Relaxed point defects in Ag4Zn3Al2 (P-1)

Each is one defect in a periodic cell, named by the atoms that it adds and removes. Nearby atoms may have rearranged, and its site needn't be the most stable one. Unless it was free, the lattice is the bulk crystal's, which may come from another functional.

One Ag vacancy (Ag23Al12Zn18), relaxed in r2SCAN:
53
Lattice="6.6638 0.0794 6.7157 5.5697 -4.2504 -6.8324 4.9039 8.57 0.0304" pbc="T T T"
Zn 8.016 0.033 -6.805
Zn 10.464 4.315 -6.793
Al 4.841 -2.81 -4.582
Zn 9.628 0.03 -4.56
Al 7.252 1.48 -4.593
Ag 9.644 2.999 -4.508
Zn 12.127 4.4 -4.465
Ag 7.233 -1.355 -4.443
Ag 10.598 1.371 -2.378
Al 5.669 -1.397 -2.262
Al 10.542 -1.404 -2.319
Zn 3.294 -0.023 -2.267
Zn 8.148 0.011 -2.31
Ag 5.697 1.381 -2.342
Al 8.107 2.856 -2.264
Al 12.971 2.986 -2.299
Zn 5.722 4.282 -2.263
Zn 10.687 4.365 -2.292
Ag 8.158 5.619 -2.327
Ag 9.783 -2.778 -0.142
Ag 7.332 -1.369 -0.134
Ag 12.21 -1.331 -0.106
Zn 9.777 0.055 -0.091
Ag 12.258 1.48 -0.058
Ag 9.755 2.928 -0.079
Ag 14.634 2.994 -0.139
Zn 12.26 4.416 -0.127
Zn 4.896 0.053 -0.006
Ag 7.361 1.448 -0.016
Ag 4.865 2.892 -0.01
Zn 7.348 4.327 -0.025
Ag 4.916 5.707 0.038
Ag 9.839 5.752 -0.014
Ag 7.319 7.177 -0.017
Ag 2.474 1.418 0.051
Ag 8.994 -1.26 2.213
Zn 6.524 0.079 2.211
Zn 11.424 0.103 2.168
Al 9.042 1.517 2.168
Ag 11.426 3.068 2.227
Zn 8.976 4.379 2.212
Zn 13.865 4.408 2.153
Al 6.579 5.775 2.224
Al 11.483 5.829 2.167
Al 4.075 1.483 2.293
Ag 6.567 3.004 2.281
Ag 8.974 7.311 2.317
Ag 7.514 1.373 4.424
Ag 9.93 5.664 4.43
Zn 4.987 0.116 4.465
Al 9.875 2.904 4.504
Zn 7.488 4.346 4.49
Al 12.299 7.197 4.501

One interstitial H atom (Ag16Al8HZn12), relaxed in r2SCAN with the lattice free:
37
Lattice="0.0307 -8.5476 -0.0374 4.2591 4.2926 6.784 -5.5564 -4.2854 6.7657" pbc="T T T"
Al -0.72 -7.092 2.178
Zn -0.787 -4.242 2.226
Ag -0.792 -1.315 2.283
Ag -2.289 -7.234 4.418
Ag 0.182 -2.948 4.433
Al -2.249 -10.029 4.502
Al 0.102 -5.714 4.514
Zn -2.246 -4.295 4.483
Zn 2.646 -4.294 4.494
Al 2.576 -1.435 4.527
Zn 0.102 -0.06 4.506
Ag 2.361 1.325 4.527
Zn -3.079 -8.545 6.728
Ag -5.527 -7.137 6.743
Ag -3.113 -5.693 6.736
Zn -0.637 -4.279 6.726
Ag -3.087 -2.869 6.747
Ag 1.86 -2.853 6.747
Ag -0.666 -1.41 6.749
Ag 4.248 -1.379 6.748
Ag -0.602 -7.141 6.753
Ag 1.791 -5.653 6.754
Zn 1.815 0 6.795
Al -1.415 -2.803 8.921
Ag -3.859 -9.87 9.036
Zn -1.429 -8.523 8.989
Al -3.827 -7.095 8.967
Zn -3.906 -4.256 9.002
Zn 0.998 -4.224 8.992
Al 1.055 1.466 8.997
Ag -1.433 -5.569 9.05
Ag 1.028 -1.318 9.052
H -1.283 -2.788 10.743
Ag -0.477 -7.196 11.185
Zn -0.378 -4.432 11.304
Al -0.404 -1.329 11.321
Zn -1.273 -8.545 13.498

One interstitial F atom (Ag32Al16FZn24), relaxed in r2SCAN with the lattice free:
73
Lattice="8.0875 0.0659 -6.8263 -1.7885 8.5475 -6.7486 16.1813 17.2355 -13.6141" pbc="T T T"
Zn 20.189 21.523 -22.671
Ag 17.68 22.859 -22.694
Ag 19.301 20.132 -20.459
Ag 16.882 18.678 -20.432
Ag 21.842 18.755 -20.443
Zn 16.852 21.517 -20.426
Ag 14.419 22.92 -20.391
Al 21.047 14.488 -18.197
Zn 16.042 17.269 -18.173
Zn 20.9 17.295 -18.169
Al 13.643 18.74 -18.173
Al 18.542 18.738 -18.232
Ag 13.582 16.045 -18.067
Ag 18.497 15.96 -18.105
Ag 16.06 20.194 -18.108
Zn 13.576 21.51 -18.118
Ag 17.023 18.546 -15.995
Zn 12.063 12.921 -15.878
Zn 16.98 12.933 -15.927
Ag 9.579 14.253 -15.907
Ag 14.511 14.267 -15.949
Al 16.944 15.775 -15.862
Ag 12.096 18.514 -15.924
Al 14.507 20.046 -15.865
Al 12.023 15.75 -15.833
Zn 9.61 17.184 -15.84
Zn 14.582 17.216 -15.847
Al 9.537 20.014 -15.829
Al 14.477 11.52 -15.707
Zn 8.783 12.974 -13.687
Ag 8.829 9.988 -13.649
Ag 13.722 10.06 -13.6
Ag 11.191 11.54 -13.607
Ag 16.153 11.551 -13.647
Zn 13.705 12.994 -13.578
Ag 6.378 14.31 -13.572
Ag 11.3 14.377 -13.621
Ag 8.76 15.8 -13.605
Ag 13.703 15.854 -13.62
Zn 11.243 17.213 -13.612
Ag 8.477 11.638 -11.473
Al 12.788 5.887 -11.408
Zn 7.932 8.647 -11.361
Zn 12.882 8.67 -11.366
Al 5.318 9.762 -11.429
Al 10.578 10.054 -11.376
Zn 10.585 13.082 -11.356
Zn 5.278 13.314 -11.401
Al 7.995 14.343 -11.367
Ag 5.502 7.15 -11.257
Ag 10.389 7.321 -11.295
Ag 12.928 11.614 -11.3
F 6.165 11.224 -10.722
Ag 8.86 9.968 -9.169
Zn 8.932 4.333 -9.141
Ag 6.467 5.634 -9.095
Al 8.859 7.175 -9.056
Zn 6.437 8.544 -9.054
Ag 3.911 9.906 -9.069
Al 3.935 7.134 -9.008
Zn 1.508 8.511 -9.025
Al 1.443 11.384 -9.035
Ag 8.122 2.932 -6.918
Zn 5.632 4.295 -6.816
Ag 3.176 5.712 -6.799
Ag 0.647 7.12 -6.785
Ag 5.605 7.16 -6.801
Zn 3.156 8.545 -6.784
Zn -1.747 8.575 -6.772
Zn 8.105 8.628 -6.833
Zn 2.3 4.319 -4.57
Al -0.094 5.73 -4.556
Ag 4.785 3.016 -4.501

One interstitial N atom (Ag32Al16NZn24), relaxed in r2SCAN with the lattice free:
73
Lattice="8.0674 0.0394 -6.8113 -1.8081 8.538 -6.7299 16.113 17.1837 -13.5517" pbc="T T T"
Zn 20.105 21.42 -22.573
Ag 17.578 22.818 -22.645
Al 22.499 19.998 -22.531
Al 17.689 20.172 -22.444
Zn 14.301 17.132 -20.266
Zn 19.229 17.22 -20.339
Ag 21.751 18.607 -20.285
Ag 19.211 19.995 -20.319
Zn 16.748 21.433 -20.283
Ag 14.327 22.889 -20.277
Ag 16.751 18.598 -20.176
Al 16.005 14.372 -18.107
Zn 20.871 17.228 -18.083
Al 13.58 18.607 -18.051
Al 18.493 18.65 -18.057
Ag 13.534 15.799 -18.012
Ag 18.423 15.892 -18.048
Zn 15.95 17.178 -18.012
Zn 13.513 21.501 -18.041
Ag 15.949 20.142 -17.934
Ag 14.463 14.203 -15.863
Al 14.373 11.437 -15.776
Zn 11.985 12.864 -15.799
Zn 16.94 12.893 -15.81
Ag 9.499 14.189 -15.845
Al 11.983 15.671 -15.776
Al 16.88 15.723 -15.778
Zn 14.505 17.121 -15.765
Ag 12.083 18.438 -15.835
Ag 16.94 18.497 -15.835
Al 9.491 11.402 -15.737
Zn 9.643 16.962 -15.738
Zn 13.639 12.915 -13.576
Ag 13.604 15.761 -13.554
Zn 6.26 8.57 -13.518
Ag 8.747 9.99 -13.513
Ag 13.682 10 -13.541
Ag 11.163 11.474 -13.53
Ag 16.055 11.533 -13.531
Zn 8.72 12.866 -13.528
Ag 6.279 14.223 -13.5
Ag 11.207 14.306 -13.546
Ag 8.655 15.738 -13.535
Al 10.382 10.016 -11.433
Ag 10.374 7.197 -11.297
Zn 7.893 8.576 -11.281
Zn 12.887 8.579 -11.337
Al 5.498 10.022 -11.275
Ag 12.956 11.585 -11.285
Zn 5.4 12.841 -11.254
Zn 10.341 12.98 -11.319
Al 12.872 14.343 -11.335
Ag 5.43 7.253 -11.222
Ag 7.906 11.566 -11.215
N 10.732 10.12 -9.665
Ag 6.413 5.591 -9.092
Zn 8.894 4.283 -9.025
Al 3.87 7.095 -8.98
Al 8.799 7.133 -9.013
Zn 1.489 8.539 -8.985
Zn 6.343 8.517 -9.01
Ag 3.912 9.886 -9.039
Ag 8.578 9.913 -8.973
Ag 8.039 2.878 -6.792
Zn 5.6 4.271 -6.768
Ag 3.163 5.645 -6.772
Ag 0.637 7.12 -6.781
Ag 5.572 7.121 -6.797
Zn 3.145 8.521 -6.732
Al 4.822 5.733 -4.554
Ag 4.759 2.965 -4.454
Zn 2.287 4.277 -4.508
Al -0.114 5.71 -4.533

One interstitial C atom (Ag32Al16CZn24), relaxed in r2SCAN with the lattice free:
73
Lattice="8.0667 0.0837 -6.8983 -1.744 8.4662 -6.7952 16.1937 17.1319 -13.7399" pbc="T T T"
Zn 20.195 21.396 -22.851
Ag 17.733 22.714 -22.889
Al 17.683 19.945 -22.817
Ag 21.796 18.604 -20.691
Zn 14.455 17.136 -20.562
Ag 16.945 18.531 -20.568
Ag 19.319 20.021 -20.597
Zn 16.903 21.396 -20.561
Ag 14.474 22.727 -20.542
Al 18.584 18.607 -18.355
Al 16.103 14.361 -18.329
Ag 18.536 15.847 -18.256
Zn 16.058 17.175 -18.327
Zn 20.98 17.197 -18.333
Al 13.67 18.558 -18.291
Ag 16.078 20.08 -18.27
Zn 13.601 21.338 -18.262
Ag 13.608 15.816 -18.219
Ag 14.566 14.123 -16.092
Ag 17.025 18.464 -16.119
Zn 12.13 12.797 -16.023
Zn 17.059 12.885 -16.02
Ag 9.653 14.115 -16.039
Al 12.07 15.618 -15.96
Al 16.956 15.697 -15.996
Zn 14.585 17.093 -16.025
Ag 12.08 18.4 -16.049
Al 14.53 19.911 -15.998
Al 14.49 11.405 -15.853
Zn 9.688 16.998 -15.948
Ag 11.258 11.458 -13.753
Ag 16.17 11.451 -13.794
Ag 13.703 15.698 -13.783
Zn 16.175 17.128 -13.809
Ag 8.848 9.999 -13.731
Zn 8.815 12.824 -13.739
Zn 13.748 12.875 -13.682
Ag 6.388 14.196 -13.652
Ag 11.314 14.24 -13.707
Ag 8.812 15.629 -13.676
Zn 11.285 17.073 -13.7
Ag 13.735 10.014 -13.642
Al 5.398 9.991 -11.659
Al 7.981 5.809 -11.455
Al 12.868 5.837 -11.503
Zn 7.917 8.672 -11.515
Al 10.551 10.068 -11.517
Zn 5.47 12.902 -11.457
Al 12.933 14.308 -11.479
Ag 5.454 7.127 -11.399
Ag 10.36 7.33 -11.364
Zn 12.867 8.633 -11.436
Ag 8.07 11.597 -11.423
Ag 12.893 11.561 -11.376
Zn 10.459 12.88 -11.437
C 6.731 9.907 -10.263
Ag 9.06 9.858 -9.257
Zn 8.915 4.288 -9.186
Ag 6.458 5.622 -9.194
Al 8.949 7.045 -9.079
Al 3.947 7.065 -9.074
Zn 1.527 8.458 -9.091
Ag 3.92 9.812 -9.107
Al 1.494 11.281 -9.089
Zn 6.473 8.361 -8.952
Ag 8.06 2.927 -6.953
Zn 5.605 4.297 -6.878
Ag 3.161 5.695 -6.804
Ag 0.655 7.105 -6.819
Ag 5.591 7.098 -6.803
Zn 3.184 8.489 -6.811
Zn 2.321 4.303 -4.568
Ag 4.826 2.965 -4.534

One interstitial S atom (Ag32Al16SZn24), relaxed in r2SCAN with the lattice free:
73
Lattice="8.1678 0.0557 -6.8341 -1.7828 8.603 -6.7168 16.3489 17.3554 -13.5969" pbc="T T T"
Ag 17.828 23.217 -22.695
Al 22.884 20.196 -22.583
Al 18.169 20.677 -22.553
Zn 20.548 21.643 -22.636
Zn 19.564 17.431 -20.385
Ag 19.518 20.19 -20.371
Ag 22.093 18.818 -20.324
Zn 17.015 21.658 -20.341
Ag 14.603 23.133 -20.319
Ag 17.032 18.772 -20.17
Zn 21.154 17.396 -18.158
Al 16.273 14.544 -18.139
Ag 13.773 15.972 -18.055
Ag 18.656 16.105 -18.13
Zn 16.193 17.36 -18.051
Al 13.849 18.807 -18.092
Al 18.774 18.852 -18.117
Zn 13.748 21.712 -18.095
Ag 16.202 20.354 -17.987
Zn 12.158 13.092 -15.874
Ag 9.638 14.235 -15.864
Ag 14.717 14.384 -15.914
Ag 12.305 18.643 -15.871
Ag 17.22 18.709 -15.865
Al 9.639 11.492 -15.756
Al 14.402 11.67 -15.804
Zn 17.217 13.111 -15.849
Al 12.313 15.834 -15.812
Al 17.133 15.946 -15.823
Zn 9.991 16.876 -15.755
Zn 14.754 17.326 -15.801
Ag 11.404 11.686 -13.675
Ag 13.938 10.075 -13.627
Ag 16.281 11.709 -13.587
Zn 13.853 13.135 -13.602
Ag 11.383 14.509 -13.585
Ag 8.798 15.853 -13.568
Ag 13.828 15.94 -13.597
Zn 6.405 8.683 -13.518
Ag 6.391 11.503 -13.511
Zn 8.885 12.958 -13.512
Ag 6.419 14.321 -13.492
Ag 8.977 10.118 -13.446
Zn 6.4 17.172 -13.435
Al 10.941 10.122 -11.674
Zn 13.134 8.647 -11.369
Ag 13.176 11.703 -11.356
Al 13.042 14.48 -11.379
Ag 5.506 7.283 -11.275
Ag 10.553 7.276 -11.323
Zn 8.019 8.611 -11.304
Al 5.679 10.103 -11.253
Zn 5.485 12.991 -11.282
Zn 10.545 13.105 -11.346
Ag 8.005 11.756 -11.185
S 10.562 10.2 -9.452
Ag 6.557 5.625 -9.116
Ag 3.973 9.957 -9.075
Zn 9.012 4.319 -9.036
Al 3.937 7.115 -9.033
Al 8.917 7.198 -9.035
Zn 6.271 8.393 -9.024
Zn 1.536 8.652 -8.991
Ag 8.203 9.958 -8.951
Zn 5.702 4.306 -6.768
Ag 3.206 5.663 -6.806
Ag 5.639 7.127 -6.772
Zn 3.216 8.478 -6.845
Ag 0.669 7.222 -6.74
Al 4.86 5.791 -4.563
Ag 4.807 3.014 -4.463
Zn 2.316 4.315 -4.537
Al -0.075 5.747 -4.528

One interstitial He atom (Ag32Al16HeZn24), relaxed in r2SCAN with the lattice free:
73
Lattice="8.1232 0.0623 -6.8007 -1.7971 8.5427 -6.721 16.26 17.2334 -13.5473" pbc="T T T"
Zn 20.176 21.464 -22.564
Ag 17.735 22.891 -22.578
Al 17.681 20.188 -22.492
Zn 19.426 17.273 -20.312
Ag 16.958 18.649 -20.286
Ag 21.932 18.707 -20.251
Ag 19.365 20.115 -20.303
Zn 16.93 21.536 -20.258
Zn 14.527 17.259 -20.24
Ag 14.496 22.934 -20.201
Al 16.161 14.42 -18.065
Al 21.116 14.453 -18.099
Zn 21.043 17.329 -18.072
Al 13.706 18.681 -18.086
Al 18.616 18.736 -18.094
Ag 13.631 15.914 -17.979
Ag 18.622 15.963 -17.97
Zn 16.098 17.281 -17.995
Ag 16.116 20.21 -17.967
Zn 13.587 21.468 -18.046
Ag 9.963 13.884 -15.898
Al 14.642 11.585 -15.77
Zn 17.098 12.973 -15.793
Ag 14.626 14.332 -15.817
Zn 9.851 17.488 -15.762
Ag 12.261 18.573 -15.82
Ag 17.075 18.572 -15.819
Zn 12.322 12.835 -15.721
Al 12.041 15.759 -15.739
Al 17.031 15.797 -15.746
Zn 14.632 17.185 -15.734
Al 14.601 19.972 -15.725
Zn 11.32 8.702 -13.588
Ag 16.239 11.557 -13.58
Zn 8.797 12.964 -13.556
Zn 6.332 8.626 -13.459
Ag 8.83 10.015 -13.459
Ag 13.777 10.156 -13.537
Ag 11.202 11.556 -13.518
Zn 13.795 12.973 -13.491
Ag 6.393 14.323 -13.5
Ag 11.336 14.37 -13.492
Ag 13.747 15.822 -13.514
Ag 8.84 15.785 -13.391
Ag 10.632 7.336 -11.384
Al 8.054 5.822 -11.268
Zn 12.985 8.713 -11.323
Al 10.517 10.092 -11.284
Al 5.51 10.165 -11.293
Zn 5.524 12.951 -11.256
Zn 10.437 12.973 -11.273
Ag 5.503 7.299 -11.154
Zn 8.004 8.623 -11.25
Ag 8.029 11.576 -11.211
Ag 12.903 11.586 -11.217
Ag 6.256 5.453 -9.054
Zn 6.228 8.909 -9.073
Ag 8.971 9.891 -9.06
Zn 8.984 4.384 -9.027
He 10.149 7.045 -9.041
Al 3.871 7.149 -8.998
Zn 1.479 8.521 -8.953
Ag 3.848 9.979 -9.043
Al 8.057 7.254 -8.939
Al 1.391 11.261 -8.91
Ag 5.666 7.256 -6.881
Ag 8.11 2.953 -6.793
Ag 3.263 5.7 -6.802
Zn 5.643 4.275 -6.73
Ag 0.652 7.136 -6.717
Al 4.941 5.858 -4.609
Zn 2.296 4.4 -4.515
Ag 4.776 3.091 -4.426
